Relaxed structures: CuGePS

In CuGePS, a fraction x of the Cu atoms was replaced by Ag. Every composition used one cell of 16 atoms with 4 of these sites, and the atoms and the lattice relaxed.

Cu3AgGe4P4S4 (R3m), relaxed in PBEsol:
{"group": "R3m", "cell": {"a": 7.55, "c": 18.581}, "sites": [["Ag", "3a", 0, 0, 0.9975], ["Cu", "9b", 0.1693, 0.3385, 0.334], ["Ge", "3a", 0, 0, 0.508], ["Ge", "9b", 0.1674, 0.3349, 0.8416], ["P", "3a", 0, 0, 0.1241], ["P", "9b", 0.1668, 0.3335, 0.4541], ["S", "3a", 0, 0, 0.6291], ["S", "9b", 0.1769, 0.3539, 0.9602]]}

CuAgGe2P2S2 (Pm), relaxed in r2SCAN:
{"group": "Pm", "cell": {"a": 6.632, "b": 3.798, "c": 6.765, "beta": 109.02}, "sites": [["Ag", "1a", 0.0054, 0, 0.9889], ["Cu", "1b", 0.4918, 0.5, 0.9899], ["Ge", "1a", 0.4931, 0, 0.4776], ["Ge", "1b", 0.9894, 0.5, 0.4749], ["P", "1a", 0.8728, 0, 0.6209], ["P", "1b", 0.3777, 0.5, 0.6372], ["S", "1a", 0.3965, 0, 0.1321], ["S", "1b", 0.8591, 0.5, 0.1359]]}

CuAgGe2P2S2 (Pm), relaxed in PBEsol:
{"group": "Pm", "cell": {"a": 6.632, "b": 3.789, "c": 6.68, "beta": 109.31}, "sites": [["Ag", "1a", 0.0079, 0, 0.9973], ["Cu", "1b", 0.4935, 0.5, 0.9943], ["Ge", "1a", 0.4934, 0, 0.4769], ["Ge", "1b", 0.9896, 0.5, 0.475], ["P", "1a", 0.8739, 0, 0.6243], ["P", "1b", 0.3779, 0.5, 0.6377], ["S", "1a", 0.394, 0, 0.1237], ["S", "1b", 0.8556, 0.5, 0.1282]]}

CuAg3Ge4P4S4 (R3m), relaxed in PBEsol:
{"group": "R3m", "cell": {"a": 7.654, "c": 19.368}, "sites": [["Ag", "9b", 0.171, 0.3419, 0.829], ["Cu", "3a", 0, 0, 0.4975], ["Ge", "3a", 0, 0, 0.9912], ["Ge", "9b", 0.1672, 0.3344, 0.3258], ["P", "3a", 0, 0, 0.3802], ["P", "9b", 0.167, 0.334, 0.7076], ["S", "3a", 0, 0, 0.8793], ["S", "9b", 0.1761, 0.3521, 0.2121]]}

AgGePS (R3m), relaxed in r2SCAN:
{"group": "R3m", "cell": {"a": 3.817, "c": 20.352}, "sites": [["Ag", "3a", 0, 0, 0.9906], ["Ge", "3a", 0, 0, 0.4923], ["P", "3a", 0, 0, 0.8739], ["S", "3a", 0, 0, 0.3861]]}

AgGePS (R3m), relaxed in PBEsol:
{"group": "R3m", "cell": {"a": 3.827, "c": 19.932}, "sites": [["Ag", "3a", 0, 0, 0.9929], ["Ge", "3a", 0, 0, 0.4923], ["P", "3a", 0, 0, 0.8747], ["S", "3a", 0, 0, 0.383]]}
